Relaxed crystal structures

Sr2FePdO6 (R-3), relaxed in r2SCAN:
{"group": "R-3", "cell": {"a": 5.535, "c": 13.287}, "sites": [["Sr", "6c", 0, 0, 0.2499], ["Fe", "3a", 0, 0, 0], ["Pd", "3b", 0, 0, 0.5], ["O", "18f", 0.0114, 0.4599, 0.7479]]}

Sr2PdTiO6 (R-3), relaxed in r2SCAN:
{"group": "R-3", "cell": {"a": 5.552, "c": 13.463}, "sites": [["Sr", "6c", 0, 0, 0.2503], ["Ti", "3a", 0, 0, 0], ["Pd", "3b", 0, 0, 0.5], ["O", "18f", 0.0039, 0.4637, 0.7492]]}

Sr2MnSbO6 (I4/m), relaxed in r2SCAN:
{"group": "I4/m", "cell": {"a": 5.455, "c": 8.369}, "sites": [["Sr", "4d", 0, 0.5, 0.25], ["Mn", "2a", 0, 0, 0], ["Sb", "2b", 0, 0, 0.5], ["O", "4e", 0, 0, 0.2659], ["O", "8h", 0.2007, 0.2897, 0]]}

Sr2FeAlO6 (P4/mmm), relaxed in r2SCAN:
{"group": "P4/mmm", "cell": {"a": 3.787, "c": 7.617}, "sites": [["Sr", "2g", 0, 0, 0.2541], ["Fe", "1c", 0.5, 0.5, 0], ["Al", "1d", 0.5, 0.5, 0.5], ["O", "2e", 0, 0.5, 0.5], ["O", "2f", 0, 0.5, 0], ["O", "2h", 0.5, 0.5, 0.2397]]}

Sr2FeAlO6 (Fm-3m), relaxed in r2SCAN:
{"group": "Fm-3m", "cell": {"a": 7.542}, "sites": [["Sr", "8c", 0.25, 0.25, 0.25], ["Fe", "4a", 0, 0, 0], ["Al", "4b", 0.5, 0.5, 0.5], ["O", "24e", 0.2466, 0, 0]]}

Sr2FePdO6 (I4/m), relaxed in r2SCAN:
{"group": "I4/m", "cell": {"a": 5.435, "c": 7.947}, "sites": [["Sr", "4d", 0, 0.5, 0.25], ["Fe", "2a", 0, 0, 0], ["Pd", "2b", 0, 0, 0.5], ["O", "4e", 0, 0, 0.2444], ["O", "8h", 0.2006, 0.282, 0]]}

Sr2ZnTeO6 (P21/c), relaxed in r2SCAN:
{"group": "P2_1/c", "cell": {"a": 5.649, "b": 5.613, "c": 9.736, "beta": 125.39}, "sites": [["Sr", "4e", 0.2525, 0.0152, 0.7497], ["Zn", "2a", 0, 0, 0], ["Te", "2d", 0.5, 0, 0.5], ["O", "4e", 0.2068, 0.0052, 0.2603], ["O", "4e", 0.2687, 0.72, 0.0279], ["O", "4e", 0.3103, 0.2385, 0.0279]]}
